Relaxed structures from a DFT study of a kink in the close-packed steps (A and B in turn) on the (0001) surface of Ru (P63/mmc); unreconstructed, from the vicinal (-1 4 -3 25) surface with kinks 9.4 Å apart and terraces 8.3 Å wide

They can include metastable forms, forms that only their symmetry keeps from distorting, and reference structures, such as a clean host or a free molecule. Many lattices were held, and may come from another functional.

A slab (148 Ru atoms), relaxed in PBEsol:
148
Lattice="9.687 0 0 2.608 16.6798 0 0 0 24" pbc="T T F"
Ru 6.676 6.522 6.191
Ru 10.052 14.767 6.184
Ru 4.145 7.154 6.339
Ru 7.481 15.387 6.322
Ru 1.497 7.777 6.495
Ru 4.859 16.016 6.472
Ru 8.561 8.35 6.636
Ru 11.872 16.574 6.619
Ru 6.686 0.488 6.77
Ru 5.947 8.925 6.785
Ru 4.088 1.091 6.915
Ru 3.343 9.532 6.94
Ru 1.497 1.734 7.068
Ru 10.433 10.186 7.105
Ru 8.576 2.364 7.234
Ru 7.831 10.809 7.26
Ru 5.962 3.001 7.382
Ru 5.224 11.458 7.423
Ru 3.343 3.615 7.545
Ru 2.625 12.068 7.565
Ru 0.732 4.238 7.699
Ru 9.689 12.674 7.66
Ru 7.832 4.865 7.802
Ru 7.077 13.288 7.829
Ru 5.197 5.464 7.94
Ru 4.47 13.912 7.988
Ru 2.596 6.098 8.107
Ru 11.592 14.545 8.138
Ru 9.678 6.717 8.252
Ru 8.933 15.207 8.349
Ru 7.09 7.395 8.473
Ru 6.328 15.82 8.497
Ru 4.471 8.023 8.637
Ru 3.712 16.454 8.658
Ru 8.189 0.412 8.831
Ru 1.861 8.645 8.794
Ru 8.941 9.26 8.948
Ru 5.58 1.029 9.003
Ru 6.328 9.884 9.126
Ru 2.977 1.649 9.151
Ru 0.368 2.271 9.3
Ru 3.725 10.509 9.274
Ru 10.808 11.144 9.442
Ru 7.45 2.899 9.458
Ru 4.839 3.523 9.615
Ru 8.206 11.762 9.597
Ru 2.229 4.14 9.778
Ru 5.595 12.388 9.757
Ru 2.988 13.006 9.924
Ru 9.308 4.769 9.951
Ru 6.703 5.383 10.119
Ru 10.069 13.617 10.091
Ru 4.09 6.007 10.279
Ru 7.45 14.234 10.26
Ru 1.485 6.633 10.44
Ru 4.844 14.855 10.418
Ru 8.58 7.253 10.606
Ru 11.924 15.483 10.578
Ru 5.961 7.886 10.781
Ru 9.319 16.122 10.754
Ru 4.091 0.065 10.919
Ru 3.353 8.508 10.947
Ru 1.483 0.691 11.076
Ru 10.433 9.137 11.099
Ru 8.567 1.315 11.255
Ru 7.829 9.764 11.265
Ru 5.96 1.941 11.42
Ru 5.215 10.381 11.438
Ru 3.35 2.562 11.579
Ru 2.61 11.005 11.605
Ru 0.741 3.189 11.733
Ru 9.687 11.626 11.778
Ru 7.823 3.81 11.889
Ru 7.086 12.243 11.947
Ru 5.209 4.436 12.053
Ru 4.472 12.87 12.111
Ru 2.608 5.054 12.222
Ru 11.554 13.491 12.267
Ru 9.685 5.674 12.395
Ru 8.945 14.117 12.421
Ru 7.08 6.299 12.562
Ru 6.336 14.739 12.58
Ru 4.466 6.916 12.735
Ru 3.728 15.365 12.745
Ru 1.862 7.543 12.901
Ru 10.812 15.989 12.924
Ru 8.942 8.172 13.053
Ru 8.204 16.615 13.081
Ru 2.976 0.558 13.246
Ru 6.334 8.794 13.219
Ru 0.371 1.196 13.422
Ru 3.715 9.426 13.394
Ru 7.451 1.825 13.582
Ru 10.81 10.046 13.56
Ru 4.845 2.446 13.74
Ru 8.205 10.673 13.721
Ru 2.226 3.063 13.909
Ru 5.592 11.297 13.881
Ru 2.987 11.911 14.049
Ru 9.307 3.674 14.076
Ru 6.7 4.292 14.243
Ru 10.066 12.54 14.222
Ru 4.09 4.918 14.403
Ru 7.456 13.157 14.385
Ru 4.845 13.781 14.542
Ru 1.487 5.535 14.558
Ru 8.57 6.17 14.726
Ru 11.927 14.409 14.7
Ru 9.318 15.031 14.849
Ru 5.967 6.796 14.874
Ru 6.716 15.651 14.997
Ru 3.355 7.42 15.052
Ru 10.434 8.035 15.206
Ru 4.106 16.268 15.169
Ru 8.583 0.226 15.342
Ru 7.824 8.657 15.363
Ru 5.967 0.86 15.503
Ru 5.206 9.285 15.527
Ru 3.362 1.473 15.651
Ru 2.617 9.962 15.748
Ru 0.703 2.135 15.862
Ru 9.699 10.582 15.893
Ru 7.825 2.768 16.012
Ru 7.099 11.215 16.06
Ru 5.218 3.392 16.171
Ru 4.463 11.814 16.198
Ru 2.606 4.006 16.34
Ru 11.563 12.442 16.301
Ru 9.67 4.612 16.435
Ru 8.952 13.065 16.455
Ru 7.071 5.222 16.577
Ru 6.333 13.679 16.618
Ru 4.464 5.871 16.74
Ru 3.719 14.316 16.766
Ru 1.862 6.494 16.895
Ru 10.798 14.946 16.932
Ru 8.953 7.147 17.06
Ru 8.207 15.588 17.085
Ru 6.348 7.755 17.215
Ru 5.609 16.191 17.23
Ru 0.423 0.105 17.381
Ru 3.734 8.33 17.364
Ru 7.436 0.664 17.528
Ru 10.798 8.903 17.505
Ru 4.814 1.293 17.678
Ru 8.15 9.526 17.661
Ru 2.243 1.913 17.816
Ru 5.619 10.158 17.809

A slab (112 Ru atoms), relaxed in PBEsol:
112
Lattice="9.687 0 0 2.608 16.6798 0 0 0 21" pbc="T T F"
Ru 3.359 3.737 6.149
Ru 2.569 12.168 6.155
Ru 0.776 4.347 6.295
Ru 9.733 12.78 6.313
Ru 7.821 4.965 6.455
Ru 7.091 13.408 6.467
Ru 5.169 5.509 6.596
Ru 4.471 13.977 6.601
Ru 2.583 6.115 6.737
Ru 11.538 14.554 6.753
Ru 9.682 6.713 6.89
Ru 8.921 15.154 6.908
Ru 7.095 7.354 7.05
Ru 6.328 15.814 7.077
Ru 4.486 7.987 7.207
Ru 3.726 16.425 7.226
Ru 8.211 0.402 7.391
Ru 1.871 8.622 7.351
Ru 5.604 1.009 7.534
Ru 8.932 9.238 7.515
Ru 2.981 1.616 7.633
Ru 6.326 9.863 7.674
Ru 0.367 2.23 7.797
Ru 3.739 10.484 7.779
Ru 10.788 11.084 7.902
Ru 7.444 2.853 7.967
Ru 4.887 3.477 8.108
Ru 8.183 11.718 8.071
Ru 5.583 12.339 8.25
Ru 2.228 4.15 8.314
Ru 2.991 13.015 8.447
Ru 9.315 4.757 8.481
Ru 6.694 5.387 8.65
Ru 10.059 13.635 8.612
Ru 4.091 6.016 8.819
Ru 7.447 14.26 8.765
Ru 4.843 14.869 8.918
Ru 1.485 6.639 8.989
Ru 8.567 7.254 9.139
Ru 11.914 15.5 9.09
Ru 5.962 7.875 9.285
Ru 9.318 16.111 9.254
Ru 4.103 0.074 9.418
Ru 3.349 8.499 9.432
Ru 1.498 0.685 9.581
Ru 10.431 9.122 9.585
Ru 8.569 1.309 9.748
Ru 7.827 9.743 9.767
Ru 5.967 1.924 9.906
Ru 5.219 10.378 9.922
Ru 3.358 2.551 10.061
Ru 2.608 10.998 10.089
Ru 0.738 3.166 10.231
Ru 9.685 11.618 10.254
Ru 7.811 3.793 10.407
Ru 7.08 12.261 10.428
Ru 5.215 4.418 10.572
Ru 4.484 12.887 10.593
Ru 2.61 5.062 10.746
Ru 11.557 13.514 10.769
Ru 9.688 5.682 10.911
Ru 8.937 14.128 10.939
Ru 7.076 6.302 11.078
Ru 6.328 14.756 11.094
Ru 4.468 6.937 11.233
Ru 3.726 15.37 11.252
Ru 1.865 7.558 11.415
Ru 10.797 15.995 11.419
Ru 8.946 8.18 11.568
Ru 8.192 16.606 11.582
Ru 2.977 0.569 11.746
Ru 6.333 8.805 11.715
Ru 0.382 1.18 11.91
Ru 3.728 9.426 11.861
Ru 10.81 10.041 12.011
Ru 7.452 1.811 12.082
Ru 4.848 2.42 12.235
Ru 8.204 10.664 12.181
Ru 2.236 3.045 12.388
Ru 5.601 11.293 12.35
Ru 2.98 11.923 12.519
Ru 9.304 3.665 12.553
Ru 10.068 12.53 12.686
Ru 6.712 4.341 12.75
Ru 4.112 4.962 12.929
Ru 7.408 13.203 12.892
Ru 4.851 13.826 13.033
Ru 1.507 5.596 13.098
Ru 8.556 6.195 13.221
Ru 11.928 14.45 13.203
Ru 5.969 6.816 13.326
Ru 9.314 15.063 13.367
Ru 3.363 7.442 13.485
Ru 6.691 15.671 13.466
Ru 10.425 8.058 13.649
Ru 4.084 16.277 13.609
Ru 8.569 0.254 13.774
Ru 7.809 8.693 13.793
Ru 5.967 0.866 13.923
Ru 5.2 9.325 13.95
Ru 3.374 1.526 14.092
Ru 2.613 9.967 14.11
Ru 0.757 2.126 14.247
Ru 9.712 10.564 14.263
Ru 7.824 2.703 14.399
Ru 7.126 11.17 14.404
Ru 5.204 3.271 14.533
Ru 4.474 11.715 14.545
Ru 2.562 3.899 14.687
Ru 11.519 12.333 14.705
Ru 9.726 4.512 14.845
Ru 8.936 12.943 14.851
